Relaxed structures from a DFT study of interstitial Zn at the Frank partial of interstitial type in Si (Fd-3m)

They can include metastable forms and reference structures, such as a clean host or a free molecule. Learned potentials proposed many of the starting structures, and made any amorphous part.

The defect in the dipole's cell (Si624Zn, charge +2, net moment 0.3 μB), relaxed in r2SCAN:
625
Lattice="20.0514 -20.3168 -0.0005 20.2121 20.3168 -0.0013 0 0 15.3992" pbc="T T T"
Si 25.357 -12.401 0.023
Si 18.641 -9.763 0.018
Si 14.14 -9.124 0.002
Si 20.888 -9.027 0.04
Si 14.145 -6.743 0.042
Si 25.558 6.819 0.035
Si 18.801 9.018 0.038
Si 25.578 9.208 -0.001
Si 21.048 9.773 0.016
Si 14.339 12.386 0.021
Si 25.369 -10.059 0.061
Si 27.657 -9.541 0.105
Si 27.652 -7.16 0.12
Si 20.902 -6.682 0.08
Si 29.927 -6.61 0.131
Si 23.178 -6.02 0.101
Si 16.378 -5.885 0.067
Si 23.196 -3.658 0.138
Si 16.387 -3.509 0.118
Si 11.801 -2.807 0.12
Si 18.664 -2.735 0.129
Si 21.04 2.752 0.125
Si 27.935 3.439 0.061
Si 23.315 3.544 0.111
Si 16.456 3.601 0.14
Si 23.331 5.926 0.062
Si 16.5 5.975 0.1
Si 9.777 6.551 0.134
Si 18.778 6.668 0.078
Si 12.046 7.125 0.12
Si 12.042 9.505 0.103
Si 14.326 10.042 0.059
Si 29.944 -4.223 0.174
Si 25.475 -2.992 0.165
Si 18.712 -0.364 0.192
Si 20.987 0.38 0.192
Si 14.169 2.89 0.168
Si 9.759 4.154 0.179
Si 25.376 -0.594 0.285
Si 14.177 0.472 0.28
Si 11.916 -0.295 0.426
Zn 29.069 1.451 0.403
Si 27.668 -0.452 0.515
Si 8.295 -1.335 1.47
Si 31.354 1.377 1.507
Si 6.007 -1.132 1.595
Si 33.659 1.151 1.588
Si 35.839 -1.947 1.743
Si 33.724 -1.115 1.682
Si 5.95 1.13 1.657
Si 3.839 1.959 1.738
Si 37.803 1.984 1.732
Si 22.08 18.353 1.731
Si 19.931 19.161 1.749
Si 19.738 -19.145 1.751
Si 17.559 -15.992 1.835
Si 6.382 -4.756 1.839
Si 8.502 -3.629 1.84
Si 31.202 3.724 1.825
Si 33.33 4.818 1.837
Si 22.126 16.012 1.834
Si 24.115 -16.058 1.872
Si 19.754 -15.202 1.855
Si 26.44 -13.256 1.948
Si 13.094 -13.171 1.868
Si 19.75 -12.873 1.898
Si 15.277 -12.214 1.889
Si 21.985 -12.15 1.921
Si 15.279 -9.857 1.926
Si 10.814 -9.545 1.893
Si 17.506 -9.012 1.948
Si 10.857 -7.171 1.89
Si 33.334 -4.756 1.905
Si 35.624 -4.251 1.87
Si 6.362 4.736 1.902
Si 28.843 7.269 1.893
Si 22.196 9.038 1.944
Si 28.885 9.638 1.898
Si 24.419 9.906 1.923
Si 17.707 12.15 1.919
Si 24.428 12.261 1.885
Si 19.939 12.884 1.896
Si 13.257 13.235 1.949
Si 26.611 13.236 1.865
Si 19.933 15.215 1.853
Si 28.74 -10.455 2.034
Si 22.003 -9.817 1.963
Si 24.28 -9.203 1.99
Si 31.008 -7.528 2.046
Si 24.296 -6.844 2.026
Si 17.519 -6.651 1.99
Si 12.982 -6.018 1.972
Si 19.78 -5.884 2.01
Si 12.969 -3.586 2.036
Si 24.484 2.759 2.028
Si 19.888 3.53 2.047
Si 19.92 5.894 2.006
Si 26.703 6.13 1.99
Si 13.112 6.196 2.049
Si 22.18 6.675 1.985
Si 15.393 6.819 2.022
Si 8.696 7.483 2.044
Si 15.414 9.181 1.987
Si 17.688 9.814 1.961
Si 10.961 10.415 2.033
Si 26.579 -6.242 2.053
Si 26.605 -3.842 2.092
Si 19.81 -3.519 2.051
Si 22.097 -2.796 2.069
Si 15.231 -2.733 2.051
Si 22.117 -0.413 2.127
Si 17.573 0.422 2.124
Si 17.6 2.797 2.067
Si 10.794 3.15 2.138
Si 26.715 3.715 2.057
Si 13.075 3.792 2.084
Si 28.913 -3.314 2.181
Si 15.306 -0.34 2.177
Si 24.381 0.352 2.191
Si 10.878 0.716 2.426
Si 28.822 -0.941 2.548
Si 8.823 -0.068 3.334
Si 30.853 0.048 3.348
Si 5.029 -1.92 3.542
Si 34.63 1.952 3.545
Si 32.533 -1.606 3.6
Si 2.872 -1.154 3.645
Si 36.788 1.172 3.641
Si 7.151 1.596 3.576
Si 20.751 -18.34 3.679
Si 36.836 -1.142 3.667
Si 2.838 1.159 3.663
Si 18.923 18.354 3.679
Si 20.827 -15.999 3.775
Si 23.046 -15.264 3.8
Si 16.472 -15.221 3.767
Si 23.075 -12.951 3.844
Si 16.434 -12.899 3.81
Si 18.646 -12.096 3.828
Si 11.959 -10.213 3.817
Si 7.571 -7.675 3.8
Si 9.708 -6.522 3.805
Si 5.178 -4.208 3.755
Si 9.727 -4.136 3.789
Si 32.251 -3.899 3.824
Si 7.443 3.881 3.824
Si 29.973 4.191 3.782
Si 34.514 4.244 3.755
Si 29.994 6.586 3.797
Si 32.129 7.74 3.795
Si 27.737 10.282 3.823
Si 21.051 12.114 3.825
Si 23.26 12.929 3.807
Si 16.617 12.952 3.841
Si 16.642 15.267 3.797
Si 23.222 15.25 3.765
Si 18.857 16.011 3.773
Si 25.357 -12.402 3.874
Si 25.37 -10.061 3.913
Si 18.649 -9.756 3.87
Si 14.12 -9.154 3.854
Si 20.897 -9.012 3.891
Si 14.135 -6.763 3.893
Si 20.92 -6.662 3.931
Si 16.37 -5.895 3.919
Si 27.911 2.835 3.937
Si 23.333 5.921 3.913
Si 18.778 6.667 3.928
Si 25.55 6.841 3.908
Si 18.801 9.018 3.888
Si 25.573 9.223 3.861
Si 21.047 9.773 3.866
Si 14.326 10.041 3.911
Si 14.34 12.385 3.876
Si 27.657 -9.542 3.957
Si 27.654 -7.164 3.976
Si 29.932 -6.628 4.002
Si 23.199 -5.981 3.952
Si 23.239 -3.604 3.991
Si 16.382 -3.516 3.969
Si 25.526 -2.905 4.02
Si 11.801 -2.807 3.971
Si 18.659 -2.739 3.98
Si 18.709 -0.367 4.043
Si 20.983 0.377 4.044
Si 21.046 2.751 3.973
Si 14.17 2.889 4.018
Si 23.328 3.534 3.956
Si 16.457 3.6 3.99
Si 9.759 4.154 4.029
Si 16.5 5.975 3.95
Si 9.777 6.551 3.984
Si 12.046 7.125 3.971
Si 12.043 9.505 3.956
Si 29.954 -4.252 4.069
Si 25.514 -0.481 4.131
Si 14.177 0.471 4.13
Si 11.915 -0.295 4.277
Si 27.776 0.277 4.28
Si 8.294 -1.334 5.321
Si 31.375 1.35 5.33
Si 6.006 -1.13 5.444
Si 33.735 -1.116 5.521
Si 5.948 1.131 5.507
Si 33.664 1.147 5.45
Si 19.732 -19.144 5.599
Si 35.843 -1.953 5.593
Si 3.837 1.959 5.589
Si 37.796 1.984 5.579
Si 22.079 18.356 5.58
Si 19.93 19.162 5.6
Si 24.115 -16.059 5.722
Si 17.56 -15.992 5.686
Si 19.755 -15.201 5.705
Si 13.082 -13.197 5.717
Si 19.753 -12.87 5.748
Si 15.266 -12.224 5.737
Si 10.809 -9.561 5.74
Si 10.857 -7.182 5.737
Si 6.38 -4.753 5.691
Si 35.628 -4.254 5.721
Si 8.5 -3.627 5.691
Si 31.189 3.655 5.682
Si 33.306 4.792 5.686
Si 28.84 7.227 5.733
Si 28.888 9.609 5.738
Si 24.425 12.266 5.74
Si 19.939 12.884 5.745
Si 26.608 13.24 5.718
Si 19.933 15.215 5.702
Si 22.125 16.016 5.682
Si 26.441 -13.256 5.798
Si 21.988 -12.145 5.771
Si 15.274 -9.867 5.775
Si 22.009 -9.811 5.813
Si 24.285 -9.19 5.838
Si 17.502 -9.015 5.797
Si 17.519 -6.654 5.839
Si 12.979 -6.025 5.821
Si 33.335 -4.745 5.753
Si 6.362 4.736 5.752
Si 26.723 6.058 5.809
Si 22.18 6.671 5.835
Si 22.195 9.035 5.794
Si 15.414 9.18 5.837
Si 17.688 9.814 5.81
Si 24.415 9.912 5.781
Si 17.707 12.15 5.769
Si 13.257 13.243 5.8
Si 28.742 -10.456 5.885
Si 31.011 -7.534 5.909
Si 24.306 -6.827 5.873
Si 26.588 -6.216 5.899
Si 19.781 -5.883 5.858
Si 26.622 -3.808 5.935
Si 12.968 -3.59 5.886
Si 19.812 -3.52 5.9
Si 22.1 -2.792 5.918
Si 15.229 -2.735 5.901
Si 24.476 2.747 5.89
Si 17.602 2.796 5.916
Si 19.891 3.528 5.896
Si 26.736 3.608 5.865
Si 13.075 3.791 5.934
Si 19.92 5.892 5.856
Si 13.113 6.194 5.898
Si 15.393 6.818 5.872
Si 8.697 7.483 5.894
Si 10.963 10.411 5.89
Si 28.902 -3.175 5.989
Si 22.125 -0.414 5.973
Si 15.305 -0.342 6.028
Si 24.391 0.349 6.026
Si 17.572 0.421 5.975
Si 10.794 3.15 5.988
Si 28.813 -0.728 6.287
Si 10.878 0.716 6.276
Si 8.823 -0.066 7.183
Si 30.857 0.075 7.193
Si 5.026 -1.915 7.392
Si 32.53 -1.59 7.437
Si 7.149 1.596 7.426
Si 34.641 1.942 7.398
Si 20.745 -18.339 7.529
Si 2.869 -1.153 7.497
Si 36.835 -1.143 7.517
Si 2.833 1.159 7.514
Si 36.796 1.171 7.497
Si 18.922 18.353 7.531
Si 20.829 -15.998 7.625
Si 23.047 -15.262 7.649
Si 16.464 -15.223 7.615
Si 5.175 -4.203 7.604
Si 9.727 -4.14 7.637
Si 29.964 4.177 7.629
Si 34.508 4.234 7.601
Si 29.989 6.571 7.647
Si 32.123 7.732 7.642
Si 27.784 12.628 7.642
Si 16.646 15.265 7.648
Si 23.218 15.258 7.614
Si 18.86 16.01 7.624
Si 16.431 -12.901 7.657
Si 23.077 -12.949 7.692
Si 25.359 -12.397 7.723
Si 18.644 -12.096 7.676
Si 11.957 -10.22 7.665
Si 18.649 -9.756 7.718
Si 14.118 -9.157 7.702
Si 20.897 -9.011 7.74
Si 14.135 -6.766 7.742
Si 9.707 -6.53 7.651
Si 32.249 -3.88 7.67
Si 7.443 3.88 7.673
Si 25.567 6.793 7.734
Si 18.8 9.018 7.738
Si 25.581 9.191 7.697
Si 21.045 9.772 7.715
Si 27.739 10.263 7.662
Si 21.049 12.114 7.674
Si 14.341 12.387 7.723
Si 23.254 12.94 7.654
Si 16.619 12.95 7.692
Si 25.373 -10.054 7.76
Si 27.66 -9.532 7.804
Si 27.655 -7.15 7.82
Si 20.922 -6.66 7.779
Si 29.922 -6.575 7.833
Si 23.201 -5.976 7.8
Si 16.37 -5.896 7.767
Si 23.243 -3.6 7.84
Si 16.383 -3.518 7.818
Si 11.8 -2.809 7.82
Si 18.661 -2.739 7.828
Si 21.044 2.749 7.825
Si 27.898 2.83 7.808
Si 23.322 3.532 7.811
Si 16.458 3.599 7.839
Si 23.334 5.914 7.762
Si 16.499 5.974 7.8
Si 9.778 6.549 7.833
Si 18.777 6.667 7.777
Si 12.047 7.119 7.821
Si 12.046 9.496 7.805
Si 14.327 10.043 7.76
Si 29.938 -4.173 7.879
Si 25.53 -2.893 7.867
Si 18.712 -0.367 7.891
Si 20.988 0.376 7.891
Si 14.171 2.889 7.868
Si 9.759 4.153 7.879
Si 25.518 -0.47 7.978
Si 14.177 0.471 7.979
Si 11.915 -0.296 8.126
Si 27.774 0.302 8.132
Si 8.294 -1.334 9.168
Si 31.376 1.36 9.176
Si 6.006 -1.13 9.294
Si 33.663 1.15 9.302
Si 35.834 -1.95 9.441
Si 33.725 -1.114 9.368
Si 5.947 1.131 9.358
Si 3.835 1.959 9.438
Si 37.798 1.983 9.434
Si 22.077 18.355 9.434
Si 19.733 -19.144 9.453
Si 17.559 -15.992 9.533
Si 6.38 -4.753 9.536
Si 8.5 -3.627 9.537
Si 31.19 3.662 9.531
Si 33.307 4.794 9.534
Si 22.125 16.015 9.535
Si 19.928 19.162 9.452
Si 24.115 -16.059 9.571
Si 19.755 -15.201 9.553
Si 26.441 -13.256 9.646
Si 13.083 -13.195 9.562
Si 19.754 -12.87 9.596
Si 15.266 -12.223 9.584
Si 21.988 -12.145 9.619
Si 15.274 -9.866 9.623
Si 10.809 -9.561 9.587
Si 17.503 -9.015 9.645
Si 10.856 -7.182 9.585
Si 33.334 -4.742 9.594
Si 35.627 -4.253 9.567
Si 6.362 4.736 9.601
Si 28.84 7.228 9.58
Si 22.195 9.035 9.641
Si 28.888 9.609 9.585
Si 24.414 9.913 9.608
Si 17.707 12.149 9.62
Si 24.425 12.267 9.576
Si 19.939 12.884 9.596
Si 13.256 13.246 9.645
Si 26.608 13.24 9.558
Si 19.933 15.215 9.553
Si 28.741 -10.454 9.73
Si 22.009 -9.81 9.661
Si 24.285 -9.189 9.686
Si 31.008 -7.527 9.729
Si 24.306 -6.826 9.721
Si 17.519 -6.654 9.687
Si 26.588 -6.215 9.746
Si 12.979 -6.025 9.669
Si 19.781 -5.883 9.707
Si 12.968 -3.59 9.734
Si 19.812 -3.52 9.749
Si 15.229 -2.735 9.749
Si 24.475 2.748 9.747
Si 19.891 3.528 9.747
Si 26.733 3.612 9.726
Si 19.919 5.892 9.704
Si 26.722 6.06 9.665
Si 13.113 6.193 9.749
Si 22.18 6.671 9.682
Si 15.393 6.818 9.722
Si 8.697 7.483 9.742
Si 15.414 9.18 9.686
Si 17.688 9.814 9.661
Si 10.962 10.415 9.726
Si 26.623 -3.806 9.78
Si 28.901 -3.166 9.837
Si 22.1 -2.792 9.767
Si 22.125 -0.414 9.824
Si 17.573 0.42 9.823
Si 17.602 2.796 9.767
Si 10.794 3.15 9.837
Si 13.075 3.79 9.784
Si 15.306 -0.342 9.876
Si 24.39 0.35 9.874
Si 28.804 -0.718 10.141
Si 10.878 0.716 10.125
Si 8.823 -0.068 11.033
Si 30.85 0.089 11.039
Si 5.029 -1.92 11.242
Si 34.634 1.948 11.25
Si 32.513 -1.59 11.284
Si 2.873 -1.154 11.347
Si 7.151 1.596 11.275
Si 20.747 -18.34 11.381
Si 36.828 -1.143 11.365
Si 2.835 1.159 11.365
Si 36.789 1.172 11.351
Si 34.513 4.242 11.448
Si 18.917 18.353 11.382
Si 20.827 -15.999 11.474
Si 23.046 -15.263 11.498
Si 16.47 -15.221 11.462
Si 23.075 -12.95 11.541
Si 16.435 -12.899 11.503
Si 18.646 -12.096 11.524
Si 11.958 -10.213 11.513
Si 7.571 -7.675 11.488
Si 9.708 -6.522 11.497
Si 5.178 -4.208 11.454
Si 9.727 -4.135 11.485
Si 32.251 -3.887 11.514
Si 7.443 3.881 11.523
Si 29.969 4.189 11.477
Si 29.994 6.585 11.496
Si 32.129 7.74 11.488
Si 25.572 9.226 11.532
Si 27.737 10.282 11.502
Si 21.051 12.114 11.524
Si 23.261 12.929 11.503
Si 16.617 12.952 11.541
Si 23.222 15.249 11.464
Si 16.642 15.266 11.496
Si 18.857 16.01 11.474
Si 25.357 -12.402 11.571
Si 25.37 -10.06 11.608
Si 18.649 -9.756 11.566
Si 14.12 -9.154 11.55
Si 20.897 -9.012 11.588
Si 14.135 -6.763 11.59
Si 20.919 -6.662 11.628
Si 23.198 -5.981 11.649
Si 16.37 -5.895 11.615
Si 23.332 5.922 11.611
Si 16.5 5.975 11.649
Si 18.778 6.667 11.627
Si 25.547 6.846 11.557
Si 18.801 9.018 11.588
Si 21.048 9.773 11.564
Si 14.326 10.042 11.608
Si 14.339 12.386 11.569
Si 27.657 -9.541 11.651
Si 27.652 -7.161 11.663
Si 29.927 -6.616 11.663
Si 29.949 -4.235 11.688
Si 23.238 -3.606 11.688
Si 16.382 -3.517 11.667
Si 25.526 -2.906 11.714
Si 11.801 -2.806 11.668
Si 18.659 -2.739 11.676
Si 18.71 -0.367 11.741
Si 20.985 0.376 11.739
Si 21.044 2.75 11.677
Si 27.905 2.836 11.667
Si 14.17 2.889 11.718
Si 23.324 3.535 11.665
Si 16.457 3.6 11.689
Si 9.759 4.154 11.728
Si 9.777 6.551 11.682
Si 12.046 7.126 11.669
Si 12.042 9.505 11.651
Si 25.508 -0.483 11.826
Si 14.178 0.471 11.829
Si 11.916 -0.295 11.975
Si 27.759 0.28 12.002
Si 8.295 -1.335 13.019
Si 31.356 1.381 13.027
Si 6.008 -1.132 13.144
Si 33.715 -1.11 13.21
Si 5.95 1.13 13.207
Si 33.648 1.156 13.153
Si 19.734 -19.145 13.304
Si 35.827 -1.948 13.292
Si 3.839 1.959 13.288
Si 37.797 1.983 13.284
Si 22.079 18.353 13.281
Si 19.93 19.161 13.3
Si 24.115 -16.058 13.421
Si 17.559 -15.992 13.382
Si 19.755 -15.202 13.403
Si 13.093 -13.178 13.408
Si 19.751 -12.872 13.446
Si 15.275 -12.217 13.431
Si 10.813 -9.544 13.434
Si 10.857 -7.171 13.432
Si 6.382 -4.757 13.388
Si 33.333 -4.751 13.44
Si 35.624 -4.252 13.418
Si 8.502 -3.629 13.388
Si 31.193 3.703 13.387
Si 33.319 4.81 13.38
Si 28.845 7.269 13.42
Si 28.884 9.639 13.426
Si 24.428 12.261 13.433
Si 19.94 12.883 13.445
Si 26.611 13.236 13.412
Si 19.933 15.215 13.402
Si 22.126 16.012 13.383
Si 26.44 -13.255 13.497
Si 21.986 -12.149 13.469
Si 15.278 -9.859 13.472
Si 22.004 -9.816 13.51
Si 24.282 -9.2 13.535
Si 17.505 -9.013 13.494
Si 17.519 -6.652 13.536
Si 12.981 -6.018 13.518
Si 26.701 3.733 13.499
Si 6.362 4.736 13.451
Si 26.7 6.141 13.478
Si 22.179 6.676 13.532
Si 22.196 9.038 13.492
Si 15.414 9.181 13.535
Si 17.688 9.814 13.51
Si 24.42 9.906 13.468
Si 17.707 12.15 13.469
Si 13.255 13.239 13.493
Si 28.74 -10.454 13.581
Si 31.006 -7.525 13.585
Si 24.297 -6.839 13.569
Si 26.583 -6.237 13.593
Si 19.78 -5.884 13.556
Si 26.614 -3.833 13.623
Si 12.969 -3.586 13.584
Si 19.808 -3.52 13.597
Si 28.926 -3.29 13.639
Si 22.096 -2.797 13.615
Si 15.23 -2.733 13.599
Si 17.6 2.797 13.616
Si 24.481 2.76 13.604
Si 19.888 3.53 13.596
Si 13.075 3.792 13.633
Si 19.92 5.894 13.555
Si 13.112 6.196 13.597
Si 15.393 6.819 13.571
Si 8.696 7.484 13.593
Si 10.961 10.416 13.58
Si 22.119 -0.415 13.673
Si 15.307 -0.34 13.727
Si 24.386 0.347 13.715
Si 17.573 0.422 13.673
Si 10.794 3.15 13.687
Si 28.811 -0.897 13.943
Si 10.878 0.716 13.975
Si 30.869 -0.007 14.82
Si 8.824 -0.068 14.883
Si 5.03 -1.92 15.091
Si 7.151 1.596 15.125
Si 34.635 1.956 15.089
Si 20.751 -18.339 15.229
Si 32.559 -1.631 15.152
Si 2.873 -1.155 15.195
Si 36.83 -1.142 15.212
Si 2.838 1.158 15.213
Si 36.79 1.172 15.202
Si 18.919 18.353 15.229
Si 20.828 -15.998 15.324
Si 23.046 -15.263 15.349
Si 16.471 -15.221 15.313
Si 5.178 -4.208 15.304
Si 9.728 -4.138 15.337
Si 34.513 4.248 15.298
Si 30.062 4.445 15.322
Si 30.057 6.768 15.348
Si 32.185 7.826 15.339
Si 27.785 12.635 15.342
Si 16.641 15.268 15.347
Si 23.222 15.25 15.314
Si 18.857 16.01 15.323
Si 16.43 -12.9 15.356
Si 23.074 -12.95 15.392
Si 18.642 -12.101 15.375
Si 11.983 -10.153 15.364
Si 9.709 -6.526 15.351
Si 32.252 -3.917 15.372
Si 7.443 3.88 15.373
Si 27.741 10.272 15.363
Si 21.051 12.114 15.374
Si 23.261 12.93 15.355
Si 16.616 12.952 15.391
